Relaxed surfaces of Tm6Cu2Al (Immm)

Miller indices refer to the conventional cell with roughly a = 9.2 Å, b = 9.6 Å, c = 10.0 Å. A slab's termination, or an adsorbate's site, needn't be the most stable one. Unless it was free, the lattice is the bulk crystal's, which may come from another functional.

A (111) slab with CH3 added as an adsorbate (8 Al, 1 C, 16 Cu, 3 H and 48 Tm atoms), relaxed in r2SCAN with the first 36 atoms held:
76
Lattice="13.2433 0 0 6.3357 11.9444 0 0 0 25.3841" pbc="T T F"
Tm 5.3 4.745 6.683
Cu 6.828 7.035 6.779
Cu 12.235 8.807 6.759
Tm 13.119 2.628 6.915
Tm 11.156 11.408 7.007
Tm 17.832 11.406 7.119
Tm 9.311 8.407 7.235
Tm 14.518 10.491 7.216
Al 10.061 2.18 7.256
Tm 11.968 6.091 7.443
Al 3.459 2.267 7.515
Tm 8.709 4.951 7.549
Tm 17.232 7.992 7.53
Tm 15.338 5.144 7.748
Cu 6.603 9.222 7.822
Tm 7.002 1.981 7.964
Cu 14.281 7.694 8.096
Tm 7.912 11.696 8.117
Cu 12.415 1.05 9.07
Cu 13.203 11.442 9.297
Tm 12.011 9.004 9.425
Tm 6.504 6.813 9.497
Tm 11.374 3.595 9.656
Tm 4.8 3.756 9.849
Tm 9.543 0.59 9.863
Tm 1.495 2.658 9.961
Al 3.452 6.41 10.086
Al 10.068 6.433 10.057
Tm 5.444 10.216 10.117
Tm 15.402 9.118 10.212
Tm 4.259 0.349 10.257
Tm 8.762 9.292 10.48
Tm 13.626 6.088 10.645
Cu 6.914 1.465 10.716
Tm 8.146 3.89 10.853
Cu 7.771 11.782 10.981
Cu 5.771 5.235 11.932
Tm 12.297 1.202 12.032
Cu 13.524 3.625 12.167
Tm 13.13 10.969 12.275
Tm 4.766 7.74 12.409
Tm 2.939 4.737 12.629
Tm 11.349 7.916 12.639
Tm 8.075 6.817 12.772
Al 10.093 10.644 12.833
Al 16.692 10.598 12.829
Tm 5.699 2.415 12.94
Tm 2.397 1.338 13.036
Tm 10.889 4.507 13.017
Tm 9.085 1.505 13.203
Tm 14.744 8.032 13.448
Tm 7.024 10.224 13.388
Cu 13.572 5.585 13.585
Cu 7.989 4.054 13.786
Cu 12.424 9.371 14.713
Tm 5.6 5.337 14.794
Tm 13.426 3.102 14.917
Cu 6.901 7.813 15.063
Tm 11.684 0.128 15.329
Tm 11.43 11.923 15.254
Al 3.688 2.825 15.381
Tm 9.526 9.034 15.352
Tm 14.69 11.006 15.481
Al 10.393 2.908 15.634
Tm 12.243 6.569 15.633
Tm 17.417 8.65 15.637
Tm 8.924 5.608 15.767
Tm 15.585 5.637 15.874
Tm 7.387 2.398 15.951
Cu 14.503 8.262 16.096
Cu 6.664 9.994 16.103
Tm 1.863 0.33 16.201
C 6.9 0.289 17.221
H 12.985 11.22 17.572
H 7.869 0.512 17.716
H 6.169 0.924 17.755

A (101) slab (8 Al, 16 Cu and 48 Tm atoms), relaxed in RPBE:
72
Lattice="8.4214 0 0 2.7018 15.8419 0 0 0 29.0424" pbc="T T F"
Al 8.402 5.971 8.065
Cu 4.726 2.58 8.467
Cu 1.808 10.581 8.474
Tm 7.872 12.225 8.642
Tm 2.37 4.232 8.703
Tm 7.587 2.844 9.271
Tm 5.618 5.682 9.345
Tm 2.555 7.773 9.274
Tm 4.645 10.679 9.345
Tm 8.277 15.743 9.339
Tm 2.168 0.744 9.379
Tm 7.636 8.68 9.362
Tm 2.663 13.586 9.394
Cu 3.386 5.665 11.041
Tm 8.665 5.754 10.979
Al 5.107 8.174 11.04
Cu 6.976 10.895 11.024
Cu 8.826 13.465 11.038
Tm 5.786 13.665 11.008
Al 8.075 0.313 11.056
Cu 1.423 2.804 11.055
Tm 4.477 2.798 11.138
Tm 9.992 10.698 11.147
Tm 7.583 2.832 12.773
Tm 2.593 7.765 12.785
Tm 4.71 10.748 12.772
Tm 8.194 15.666 12.761
Tm 2.07 0.718 12.998
Tm 5.576 5.758 12.985
Tm 7.573 8.651 12.975
Tm 2.709 13.677 12.986
Tm 2.329 4.281 13.551
Tm 7.863 12.214 13.582
Cu 8.48 5.882 13.736
Cu 5.611 13.802 13.722
Al 4.946 2.442 14.511
Al 2.078 10.365 14.531
Cu 6.965 6.925 15.307
Cu 4.115 14.847 15.32
Tm 7.582 0.593 15.46
Tm 4.696 8.526 15.491
Tm 4.955 12.089 16.044
Tm 7.873 4.156 16.067
Tm 1.448 7.049 16.058
Tm 7.017 14.972 16.056
Tm 2.314 2.059 16.27
Tm 4.431 5.041 16.258
Tm 7.863 9.975 16.27
Tm 9.953 12.982 16.282
Tm 5.454 2.109 17.895
Tm 2.547 10.009 17.905
Cu 8.47 1.912 18.018
Al 1.918 4.633 18.003
Cu 3.638 7.142 18.002
Cu 5.602 10.002 17.987
Al 7.371 12.494 17.986
Tm 3.94 14.984 18.034
Cu 9.322 15.183 18.004
Tm 6.781 7.053 18.063
Tm 7.064 15.063 19.648
Tm 2.379 2.128 19.698
Tm 7.809 4.127 19.681
Tm 1.406 7.125 19.698
Tm 4.857 12.062 19.664
Tm 9.87 12.905 19.703
Tm 4.47 5.034 19.768
Tm 7.858 9.963 19.771
Tm 4.654 8.575 20.34
Tm 7.574 0.582 20.4
Cu 5.216 2.226 20.568
Cu 2.298 10.227 20.575
Al 7.044 6.835 20.977

A (101) slab with N added as an adsorbate (8 Al, 16 Cu, 1 N and 48 Tm atoms), relaxed in RPBE with the first 57 atoms held:
73
Lattice="8.4214 0 0 2.7018 15.8419 0 0 0 29.0424" pbc="T T F"
Al 8.402 5.971 6.815
Cu 4.726 2.58 7.217
Cu 1.808 10.581 7.224
Tm 7.872 12.225 7.392
Tm 2.37 4.232 7.453
Tm 7.587 2.844 8.021
Tm 2.555 7.773 8.024
Tm 2.168 0.744 8.129
Tm 5.618 5.682 8.095
Tm 7.636 8.68 8.112
Tm 4.645 10.679 8.095
Tm 2.663 13.586 8.144
Tm 8.277 15.743 8.089
Tm 8.665 5.754 9.729
Al 8.075 0.313 9.806
Cu 1.423 2.804 9.805
Cu 3.386 5.665 9.791
Al 5.107 8.174 9.79
Cu 6.976 10.895 9.774
Cu 8.826 13.465 9.788
Tm 5.786 13.665 9.758
Tm 4.477 2.798 9.888
Tm 9.992 10.698 9.897
Tm 7.583 2.832 11.523
Tm 2.593 7.765 11.535
Tm 4.71 10.748 11.522
Tm 8.194 15.666 11.511
Tm 2.07 0.718 11.748
Tm 5.576 5.758 11.735
Tm 7.573 8.651 11.725
Tm 2.709 13.677 11.736
Tm 2.329 4.281 12.301
Tm 7.863 12.214 12.332
Cu 8.48 5.882 12.486
Cu 5.611 13.802 12.472
Al 4.946 2.442 13.261
Al 2.078 10.365 13.281
Cu 6.965 6.925 14.057
Cu 4.115 14.847 14.07
Tm 7.582 0.593 14.21
Tm 4.696 8.526 14.241
Tm 7.873 4.156 14.817
Tm 1.448 7.049 14.808
Tm 4.955 12.089 14.794
Tm 7.017 14.972 14.806
Tm 2.314 2.059 15.02
Tm 4.431 5.041 15.008
Tm 7.863 9.975 15.02
Tm 9.953 12.982 15.032
Tm 5.454 2.109 16.645
Tm 2.547 10.009 16.655
Cu 5.602 10.002 16.737
Al 7.371 12.494 16.736
Cu 8.47 1.912 16.768
Al 1.918 4.633 16.753
Cu 3.638 7.142 16.752
Cu 9.322 15.183 16.754
Tm 6.787 7.062 16.813
Tm 3.952 14.961 16.788
Tm 2.402 2.087 18.432
Tm 7.816 4.131 18.432
Tm 1.394 7.179 18.436
Tm 4.47 5.029 18.516
Tm 5.049 12.103 18.526
Tm 9.736 12.871 18.521
Tm 7.076 14.886 18.486
Tm 7.822 10.146 18.594
N 7.383 12.551 18.733
Tm 7.601 0.588 19.138
Tm 4.675 8.556 19.073
Cu 5.239 2.214 19.327
Cu 2.32 10.196 19.337
Al 7.046 6.825 19.735

A (101) slab with N added as an adsorbate (8 Al, 16 Cu, 1 N and 48 Tm atoms), relaxed in RPBE with the first 57 atoms held:
73
Lattice="8.4214 0 0 2.7018 15.8419 0 0 0 29.0424" pbc="T T F"
Al 8.402 5.971 6.815
Cu 4.726 2.58 7.217
Cu 1.808 10.581 7.224
Tm 7.872 12.225 7.392
Tm 2.37 4.232 7.453
Tm 7.587 2.844 8.021
Tm 2.555 7.773 8.024
Tm 2.168 0.744 8.129
Tm 5.618 5.682 8.095
Tm 7.636 8.68 8.112
Tm 4.645 10.679 8.095
Tm 2.663 13.586 8.144
Tm 8.277 15.743 8.089
Tm 8.665 5.754 9.729
Al 8.075 0.313 9.806
Cu 1.423 2.804 9.805
Cu 3.386 5.665 9.791
Al 5.107 8.174 9.79
Cu 6.976 10.895 9.774
Cu 8.826 13.465 9.788
Tm 5.786 13.665 9.758
Tm 4.477 2.798 9.888
Tm 9.992 10.698 9.897
Tm 7.583 2.832 11.523
Tm 2.593 7.765 11.535
Tm 4.71 10.748 11.522
Tm 8.194 15.666 11.511
Tm 2.07 0.718 11.748
Tm 5.576 5.758 11.735
Tm 7.573 8.651 11.725
Tm 2.709 13.677 11.736
Tm 2.329 4.281 12.301
Tm 7.863 12.214 12.332
Cu 8.48 5.882 12.486
Cu 5.611 13.802 12.472
Al 4.946 2.442 13.261
Al 2.078 10.365 13.281
Cu 6.965 6.925 14.057
Cu 4.115 14.847 14.07
Tm 7.582 0.593 14.21
Tm 4.696 8.526 14.241
Tm 7.873 4.156 14.817
Tm 1.448 7.049 14.808
Tm 4.955 12.089 14.794
Tm 7.017 14.972 14.806
Tm 2.314 2.059 15.02
Tm 4.431 5.041 15.008
Tm 7.863 9.975 15.02
Tm 9.953 12.982 15.032
Tm 5.454 2.109 16.645
Tm 2.547 10.009 16.655
Cu 5.602 10.002 16.737
Al 7.371 12.494 16.736
Cu 8.47 1.912 16.768
Al 1.918 4.633 16.753
Cu 3.638 7.142 16.752
Cu 9.322 15.183 16.754
Tm 6.788 7.047 16.811
Tm 3.952 15.002 16.763
Tm 2.411 2.155 18.442
Tm 7.797 4.129 18.434
Tm 1.406 7.129 18.435
Tm 4.852 12.055 18.389
Tm 4.468 5.056 18.506
Tm 7.859 9.948 18.513
Tm 9.84 12.915 18.573
Tm 7.073 15.038 18.606
Tm 4.669 8.573 19.081
Tm 7.567 0.509 19.349
Cu 5.256 2.362 19.316
Cu 2.294 10.176 19.34
N 9.011 14.696 19.379
Al 7.05 6.843 19.73

A (100) slab (4 Al, 8 Cu and 24 Tm atoms), relaxed in RPBE with the first 18 atoms held:
36
Lattice="9.6785 0 0 0 10.1195 0 0 0 22.8212" pbc="T T F"
Tm 0 1.772 9.489
Tm 0 8.348 9.489
Tm 1.769 5.06 9.724
Tm 7.909 5.06 9.724
Tm 3.07 0 10.256
Tm 6.608 0 10.256
Tm 4.839 3.288 10.491
Tm 4.839 6.831 10.491
Al 0 0 12.33
Cu 4.839 1.219 12.33
Tm 1.867 2.624 12.33
Tm 7.812 2.624 12.33
Al 0 5.06 12.33
Cu 3.275 5.06 12.33
Cu 6.403 5.06 12.33
Tm 1.867 7.496 12.33
Tm 7.812 7.496 12.33
Cu 4.839 8.9 12.33
Al 4.839 0 7.624
Tm 2.967 2.548 7.626
Tm 6.711 2.548 7.626
Tm 2.967 7.572 7.626
Tm 6.711 7.572 7.626
Cu 0 3.82 7.659
Cu 0 6.299 7.659
Cu 1.605 0 7.808
Cu 8.073 0 7.808
Al 4.839 5.06 7.969
Tm 4.839 3.278 14.142
Tm 4.839 6.841 14.142
Tm 2.986 0 14.207
Tm 6.692 0 14.207
Tm 1.749 5.06 14.783
Tm 7.929 5.06 14.783
Tm 0 1.778 15.046
Tm 0 8.342 15.046

A (100) slab (4 Al, 8 Cu and 24 Tm atoms), relaxed in RPBE with the first 18 atoms held:
36
Lattice="9.6785 0 0 0 10.1195 0 0 0 22.8212" pbc="T T F"
Al 4.839 0 6.374
Tm 2.967 2.548 6.376
Tm 6.711 2.548 6.376
Cu 0 3.82 6.409
Cu 0 6.299 6.409
Tm 2.967 7.572 6.376
Tm 6.711 7.572 6.376
Cu 1.605 0 6.558
Cu 8.073 0 6.558
Al 4.839 5.06 6.719
Tm 0 1.772 8.239
Tm 0 8.348 8.239
Tm 1.769 5.06 8.474
Tm 7.909 5.06 8.474
Tm 3.07 0 9.006
Tm 6.608 0 9.006
Tm 4.839 3.288 9.241
Tm 4.839 6.831 9.241
Al 0 5.06 11.02
Al 0 0 11.114
Cu 4.839 1.239 11.111
Tm 1.846 2.637 11.057
Tm 7.833 2.637 11.057
Cu 3.328 5.06 11.149
Cu 6.351 5.06 11.149
Tm 1.846 7.482 11.057
Tm 7.833 7.482 11.057
Cu 4.839 8.88 11.111
Tm 2.965 0 12.926
Tm 6.714 0 12.926
Tm 4.839 3.274 12.931
Tm 4.839 6.846 12.931
Tm 1.732 5.06 13.513
Tm 7.946 5.06 13.513
Tm 0 1.783 13.798
Tm 0 8.337 13.798

A (100) slab (4 Al, 8 Cu and 24 Tm atoms), relaxed in RPBE with the first 18 atoms held:
36
Lattice="9.6785 0 0 0 10.1195 0 0 0 22.8212" pbc="T T F"
Tm 0 1.778 6.525
Tm 0 8.342 6.525
Tm 1.749 5.06 6.789
Tm 7.929 5.06 6.789
Tm 2.986 0 7.364
Tm 6.692 0 7.364
Tm 4.839 3.278 7.429
Tm 4.839 6.841 7.429
Al 0 0 9.241
Cu 4.839 1.219 9.241
Tm 1.867 2.624 9.241
Tm 7.812 2.624 9.241
Al 0 5.06 9.241
Cu 3.275 5.06 9.241
Cu 6.403 5.06 9.241
Tm 1.867 7.496 9.241
Tm 7.812 7.496 9.241
Cu 4.839 8.9 9.241
Tm 4.839 3.245 11.093
Tm 4.839 6.874 11.093
Tm 3.04 0 11.332
Tm 6.639 0 11.332
Tm 1.745 5.06 11.874
Tm 7.933 5.06 11.874
Tm 0 1.825 12.04
Tm 0 8.294 12.04
Al 4.839 5.06 13.588
Cu 1.386 0 13.781
Cu 8.293 0 13.781
Al 4.839 0 13.935
Tm 2.937 2.51 13.948
Tm 6.741 2.51 13.948
Cu 0 3.81 13.935
Cu 0 6.31 13.935
Tm 2.937 7.61 13.948
Tm 6.741 7.61 13.948

A (100) slab with N added as an adsorbate (4 Al, 8 Cu, 1 N and 24 Tm atoms), relaxed in RPBE with the first 18 atoms held:
37
Lattice="9.6785 0 0 0 10.1195 0 0 0 22.8212" pbc="T T F"
Al 4.839 0 6.374
Tm 2.967 2.548 6.376
Tm 6.711 2.548 6.376
Cu 0 3.82 6.409
Cu 0 6.299 6.409
Tm 2.967 7.572 6.376
Tm 6.711 7.572 6.376
Cu 1.605 0 6.558
Cu 8.073 0 6.558
Al 4.839 5.06 6.719
Tm 0 1.772 8.239
Tm 0 8.348 8.239
Tm 1.769 5.06 8.474
Tm 7.909 5.06 8.474
Tm 3.07 0 9.006
Tm 6.608 0 9.006
Tm 4.839 3.288 9.241
Tm 4.839 6.831 9.241
Al 0.013 5.079 11.034
Tm 7.854 7.486 10.999
Al 0.005 0.004 11.131
Cu 4.878 1.24 11.129
Tm 7.821 2.642 11.08
Tm 1.859 2.669 11.075
Cu 6.324 5.027 11.096
Tm 1.871 7.493 11.095
Cu 4.814 8.881 11.095
Cu 3.414 5.088 11.222
Tm 2.993 0.029 12.901
Tm 6.766 9.978 12.928
Tm 4.908 3.275 12.953
Tm 5.139 6.932 12.98
N 7.412 7.537 13.3
Tm 1.761 5.083 13.511
Tm 7.956 5.263 13.543
Tm 9.633 1.772 13.786
Tm 9.459 8.225 13.875

A (100) slab with N added as an adsorbate (4 Al, 8 Cu, 1 N and 24 Tm atoms), relaxed in RPBE with the first 18 atoms held:
37
Lattice="9.6785 0 0 0 10.1195 0 0 0 22.8212" pbc="T T F"
Al 4.839 0 6.374
Tm 2.967 2.548 6.376
Tm 6.711 2.548 6.376
Cu 0 3.82 6.409
Cu 0 6.299 6.409
Tm 2.967 7.572 6.376
Tm 6.711 7.572 6.376
Cu 1.605 0 6.558
Cu 8.073 0 6.558
Al 4.839 5.06 6.719
Tm 0 1.772 8.239
Tm 0 8.348 8.239
Tm 1.769 5.06 8.474
Tm 7.909 5.06 8.474
Tm 3.07 0 9.006
Tm 6.608 0 9.006
Tm 4.839 3.288 9.241
Tm 4.839 6.831 9.241
Tm 7.814 2.638 11.039
Al 0.003 5.059 11.032
Tm 7.815 7.481 11.038
Al 0.013 0 11.058
Cu 4.924 1.236 11.112
Tm 1.814 2.608 11.069
Cu 3.274 5.059 11.139
Cu 6.35 5.06 11.139
Tm 1.815 7.51 11.068
Cu 4.921 8.882 11.112
Tm 3.08 -0.001 12.852
Tm 4.818 3.281 12.923
Tm 4.819 6.836 12.923
Tm 6.855 10.117 13.165
Tm 1.751 5.059 13.517
Tm 7.914 5.06 13.499
Tm 9.619 1.788 13.922
Tm 9.619 8.327 13.921
N 8.637 10.117 14.387

A (111) slab (6 Al, 12 Cu and 36 Tm atoms), relaxed in RPBE:
54
Lattice="13.4639 0 0 6.5066 12.152 0 0 0 22.7134" pbc="T T F"
Cu 12.359 9.011 7.884
Cu 6.91 7.123 7.977
Tm 5.333 4.781 8.061
Tm 13.348 2.692 8.191
Tm 18.172 11.589 8.271
Tm 11.315 11.687 8.317
Tm 14.746 10.723 8.391
Al 10.217 2.209 8.52
Tm 9.43 8.575 8.524
Tm 12.134 6.202 8.663
Tm 17.486 8.109 8.742
Tm 8.835 5.037 8.81
Al 3.452 2.338 8.911
Tm 15.567 5.227 9.033
Cu 6.69 9.39 9.016
Cu 14.46 7.847 9.234
Tm 7.068 2.044 9.305
Tm 8.025 11.926 9.529
Cu 12.503 1.099 10.279
Tm 12.159 9.171 10.608
Cu 13.408 11.659 10.571
Tm 6.604 6.931 10.791
Tm 11.504 3.703 10.88
Tm 9.67 0.541 11.069
Tm 4.832 3.878 11.325
Tm 14.923 2.791 11.35
Al 10.211 6.564 11.357
Al 16.943 6.564 11.357
Tm 15.589 9.251 11.388
Tm 18.962 10.338 11.363
Tm 4.245 0.435 11.645
Tm 8.917 9.425 11.834
Tm 13.817 6.198 11.923
Cu 7.014 1.47 12.142
Tm 8.262 3.958 12.105
Cu 7.918 12.029 12.434
Tm 12.396 1.203 13.184
Tm 13.353 11.084 13.408
Cu 5.961 5.281 13.48
Cu 13.731 3.739 13.697
Tm 4.854 7.902 13.681
Al 16.97 10.79 13.802
Tm 11.586 8.092 13.904
Tm 2.935 5.02 13.971
Tm 8.287 6.927 14.05
Tm 10.991 4.554 14.19
Al 10.204 10.919 14.194
Tm 5.675 2.406 14.322
Tm 9.106 1.442 14.397
Tm 2.249 1.54 14.443
Tm 7.073 10.436 14.523
Cu 13.511 6.005 14.736
Tm 15.088 8.348 14.653
Cu 8.062 4.118 14.829

A (111) slab with N added as an adsorbate (6 Al, 12 Cu, 1 N and 36 Tm atoms), relaxed in RPBE with the first 31 atoms held:
55
Lattice="13.4639 0 0 6.5066 12.152 0 0 0 22.7134" pbc="T T F"
Cu 12.359 9.011 6.634
Cu 6.91 7.123 6.727
Tm 5.333 4.781 6.811
Tm 13.348 2.692 6.941
Tm 18.172 11.589 7.021
Tm 14.746 10.723 7.141
Tm 11.315 11.687 7.067
Al 10.217 2.209 7.27
Tm 9.43 8.575 7.274
Tm 12.134 6.202 7.413
Tm 17.486 8.109 7.492
Tm 8.835 5.037 7.56
Al 3.452 2.338 7.661
Tm 15.567 5.227 7.783
Cu 6.69 9.39 7.766
Cu 14.46 7.847 7.984
Tm 7.068 2.044 8.055
Tm 8.025 11.926 8.279
Cu 12.503 1.099 9.029
Cu 13.408 11.659 9.321
Tm 12.159 9.171 9.358
Tm 6.604 6.931 9.541
Tm 11.504 3.703 9.63
Tm 9.67 0.541 9.819
Tm 14.923 2.791 10.1
Tm 4.832 3.878 10.075
Al 10.211 6.564 10.107
Al 16.943 6.564 10.107
Tm 15.589 9.251 10.138
Tm 18.962 10.338 10.113
Tm 4.245 0.435 10.395
Tm 8.951 9.422 10.559
Tm 13.77 6.216 10.692
Cu 6.988 1.481 10.897
Tm 8.252 3.982 10.867
Cu 7.933 12.014 11.214
Tm 12.397 1.173 11.959
Tm 13.325 11.083 12.146
Cu 5.934 5.317 12.217
Tm 4.82 7.942 12.444
Cu 13.723 3.736 12.457
Al 16.908 10.805 12.537
Tm 2.901 5.038 12.716
Tm 8.273 7.04 12.822
Tm 11.39 8.184 12.756
Tm 10.978 4.564 12.905
N 9.234 9.121 12.948
Al 10.199 10.928 12.908
Tm 9.098 1.458 13.145
Tm 5.701 2.463 13.083
Tm 2.258 1.554 13.184
Tm 15.019 8.367 13.382
Tm 7.319 10.274 13.353
Cu 13.449 6.025 13.497
Cu 8.085 4.158 13.598

A (111) slab with N added as an adsorbate (6 Al, 12 Cu, 1 N and 36 Tm atoms), relaxed in RPBE with the first 31 atoms held:
55
Lattice="13.4639 0 0 6.5066 12.152 0 0 0 22.7134" pbc="T T F"
Cu 12.359 9.011 6.634
Cu 6.91 7.123 6.727
Tm 5.333 4.781 6.811
Tm 13.348 2.692 6.941
Tm 18.172 11.589 7.021
Tm 14.746 10.723 7.141
Tm 11.315 11.687 7.067
Al 10.217 2.209 7.27
Tm 9.43 8.575 7.274
Tm 12.134 6.202 7.413
Tm 17.486 8.109 7.492
Tm 8.835 5.037 7.56
Al 3.452 2.338 7.661
Tm 15.567 5.227 7.783
Cu 6.69 9.39 7.766
Cu 14.46 7.847 7.984
Tm 7.068 2.044 8.055
Tm 8.025 11.926 8.279
Cu 12.503 1.099 9.029
Cu 13.408 11.659 9.321
Tm 12.159 9.171 9.358
Tm 6.604 6.931 9.541
Tm 11.504 3.703 9.63
Tm 9.67 0.541 9.819
Tm 14.923 2.791 10.1
Tm 4.832 3.878 10.075
Al 10.211 6.564 10.107
Al 16.943 6.564 10.107
Tm 15.589 9.251 10.138
Tm 18.962 10.338 10.113
Tm 4.245 0.435 10.395
Tm 8.936 9.44 10.599
Tm 13.817 6.187 10.673
Cu 7.015 1.486 10.886
Tm 8.259 3.998 10.881
Cu 7.934 11.958 11.286
Tm 12.413 1.185 11.932
Cu 5.911 5.281 12.145
Tm 13.356 11.1 12.149
Cu 13.736 3.724 12.447
Al 16.908 10.821 12.528
Tm 4.891 7.96 12.596
Tm 11.578 8.091 12.626
Tm 2.925 5.018 12.721
Tm 11.003 4.551 12.936
Al 10.198 10.926 12.945
Tm 9.127 1.455 13.142
Tm 5.698 2.437 13.071
Tm 8.138 7.053 13.053
Tm 2.29 1.591 13.173
Tm 15.027 8.363 13.396
Cu 13.493 6 13.484
Cu 8.086 4.12 13.592
Tm 7.036 10.426 13.587
N 6.666 8.39 13.728

A (111) slab with N added as an adsorbate (6 Al, 12 Cu, 1 N and 36 Tm atoms), relaxed in RPBE with the first 31 atoms held:
55
Lattice="13.4639 0 0 6.5066 12.152 0 0 0 22.7134" pbc="T T F"
Cu 12.359 9.011 6.634
Cu 6.91 7.123 6.727
Tm 5.333 4.781 6.811
Tm 13.348 2.692 6.941
Tm 18.172 11.589 7.021
Tm 14.746 10.723 7.141
Tm 11.315 11.687 7.067
Al 10.217 2.209 7.27
Tm 9.43 8.575 7.274
Tm 12.134 6.202 7.413
Tm 17.486 8.109 7.492
Tm 8.835 5.037 7.56
Al 3.452 2.338 7.661
Tm 15.567 5.227 7.783
Cu 6.69 9.39 7.766
Cu 14.46 7.847 7.984
Tm 7.068 2.044 8.055
Tm 8.025 11.926 8.279
Cu 12.503 1.099 9.029
Cu 13.408 11.659 9.321
Tm 12.159 9.171 9.358
Tm 6.604 6.931 9.541
Tm 11.504 3.703 9.63
Tm 9.67 0.541 9.819
Tm 14.923 2.791 10.1
Tm 4.832 3.878 10.075
Al 10.211 6.564 10.107
Al 16.943 6.564 10.107
Tm 15.589 9.251 10.138
Tm 18.962 10.338 10.113
Tm 4.245 0.435 10.395
Tm 8.925 9.445 10.575
Tm 13.818 6.18 10.683
Cu 6.972 1.479 10.88
Tm 8.339 3.897 10.861
Cu 7.907 12.048 11.171
N 10.38 2.647 11.575
Tm 12.313 1.299 11.873
Tm 13.357 11.091 12.135
Cu 5.985 5.281 12.225
Tm 4.853 7.903 12.438
Cu 13.785 3.758 12.469
Al 16.979 10.812 12.539
Tm 2.965 5.024 12.731
Tm 11.593 8.099 12.655
Tm 8.287 6.94 12.767
Tm 10.98 4.446 12.876
Al 10.195 10.927 12.955
Tm 9.186 1.522 13.084
Tm 5.66 2.415 13.065
Tm 2.236 1.556 13.189
Tm 7.045 10.463 13.251
Tm 15.077 8.356 13.402
Cu 13.503 6.007 13.485
Cu 8.006 4.166 13.603

A (101) slab with O added as an adsorbate (8 Al, 16 Cu, 1 O and 48 Tm atoms), relaxed in r2SCAN with the first 37 atoms held:
73
Lattice="8.2808 0 0 2.7662 15.6166 0 0 0 28.7752" pbc="T T F"
Al 8.292 5.912 6.801
Cu 4.629 2.564 7.249
Cu 10.086 10.472 7.268
Tm 7.788 12.078 7.361
Tm 2.344 4.182 7.503
Tm 7.443 2.822 7.97
Tm 2.525 7.702 7.982
Tm 8.233 15.546 8.04
Tm 2.141 0.726 8.091
Tm 5.559 5.605 8.072
Tm 7.548 8.582 8.098
Tm 4.599 10.544 8.056
Tm 2.679 13.394 8.126
Al 7.944 0.333 9.733
Cu 1.352 2.707 9.722
Cu 3.388 5.675 9.716
Tm 8.546 5.691 9.679
Al 5.043 8.06 9.717
Cu 6.91 10.78 9.699
Cu 8.726 13.269 9.712
Tm 5.764 13.478 9.705
Tm 4.39 2.782 9.829
Tm 9.858 10.568 9.855
Tm 7.454 2.808 11.414
Tm 2.587 7.675 11.443
Tm 4.698 10.6 11.419
Tm 8.154 15.442 11.392
Tm 5.514 5.693 11.648
Tm 7.482 8.536 11.643
Tm 2.03 0.714 11.661
Tm 2.741 13.494 11.652
Tm 2.277 4.248 12.131
Tm 7.775 12.07 12.211
Cu 8.344 5.81 12.368
Cu 5.586 13.632 12.359
Al 4.84 2.425 13.118
Al 2.087 10.249 13.157
Cu 6.861 6.858 13.904
Cu 4.124 14.664 13.926
Tm 7.451 0.614 14.018
Tm 4.653 8.427 14.147
Tm 7.719 4.138 14.635
Tm 1.409 6.983 14.622
Tm 4.901 11.963 14.604
Tm 6.965 14.808 14.657
Tm 4.332 4.999 14.828
Tm 2.208 2.078 14.861
Tm 7.753 9.878 14.863
Tm 9.832 12.855 14.914
Tm 5.347 2.085 16.401
Tm 2.536 9.88 16.439
Cu 9.324 15.129 16.434
Cu 3.529 7 16.547
Cu 5.57 9.97 16.548
Cu 8.259 1.827 16.611
Al 1.883 4.63 16.559
Tm 6.669 6.982 16.589
Al 7.248 12.34 16.581
Tm 3.95 14.813 16.576
Tm 2.352 2.129 18.204
Tm 7.652 4.075 18.175
Tm 1.364 7.069 18.2
Tm 4.756 11.949 18.172
Tm 4.405 4.988 18.277
Tm 7.761 9.835 18.296
Tm 9.684 12.76 18.342
Tm 7.061 14.851 18.326
Tm 4.584 8.488 18.758
Tm 7.35 0.448 18.999
Cu 5.156 2.273 18.975
Cu 2.292 10.097 19.026
O 8.864 14.425 19.349
Al 6.911 6.757 19.467

A (101) slab with O added as an adsorbate (8 Al, 16 Cu, 1 O and 48 Tm atoms), relaxed in r2SCAN with the first 37 atoms held:
73
Lattice="8.2808 0 0 2.7662 15.6166 0 0 0 28.7752" pbc="T T F"
Al 8.292 5.912 6.801
Cu 4.629 2.564 7.249
Cu 10.086 10.472 7.268
Tm 7.788 12.078 7.361
Tm 2.344 4.182 7.503
Tm 7.443 2.822 7.97
Tm 2.525 7.702 7.982
Tm 8.233 15.546 8.04
Tm 2.141 0.726 8.091
Tm 5.559 5.605 8.072
Tm 7.548 8.582 8.098
Tm 4.599 10.544 8.056
Tm 2.679 13.394 8.126
Al 7.944 0.333 9.733
Cu 1.352 2.707 9.722
Cu 3.388 5.675 9.716
Tm 8.546 5.691 9.679
Al 5.043 8.06 9.717
Cu 6.91 10.78 9.699
Cu 8.726 13.269 9.712
Tm 5.764 13.478 9.705
Tm 4.39 2.782 9.829
Tm 9.858 10.568 9.855
Tm 7.454 2.808 11.414
Tm 2.587 7.675 11.443
Tm 4.698 10.6 11.419
Tm 8.154 15.442 11.392
Tm 5.514 5.693 11.648
Tm 7.482 8.536 11.643
Tm 2.03 0.714 11.661
Tm 2.741 13.494 11.652
Tm 2.277 4.248 12.131
Tm 7.775 12.07 12.211
Cu 8.344 5.81 12.368
Cu 5.586 13.632 12.359
Al 4.84 2.425 13.118
Al 2.087 10.249 13.157
Cu 6.876 6.853 13.913
Cu 4.123 14.663 13.921
Tm 7.434 0.588 14.014
Tm 4.665 8.423 14.151
Tm 1.424 6.985 14.629
Tm 4.905 11.965 14.622
Tm 6.968 14.8 14.623
Tm 7.746 4.121 14.666
Tm 4.348 5.001 14.822
Tm 2.238 2.062 14.896
Tm 7.762 9.869 14.872
Tm 9.82 12.858 14.896
Cu 8.224 1.777 16.427
Tm 5.403 2.12 16.407
Tm 2.561 9.902 16.439
Al 1.916 4.634 16.588
Cu 3.565 6.99 16.561
Tm 6.69 6.962 16.602
Cu 5.595 9.988 16.559
Al 7.265 12.341 16.561
Tm 3.944 14.793 16.57
Cu 9.327 15.082 16.599
Tm 7.044 14.933 18.133
Tm 1.393 7.088 18.198
Tm 4.804 11.963 18.214
Tm 9.76 12.751 18.244
Tm 2.3 2.178 18.346
Tm 4.469 4.947 18.271
Tm 7.783 9.85 18.305
Tm 7.784 4.021 18.387
Tm 4.615 8.501 18.748
Tm 7.589 0.728 19.014
Cu 5.115 2.142 18.989
Cu 2.32 10.106 19.021
O 0.481 2.407 19.384
Al 6.947 6.788 19.487
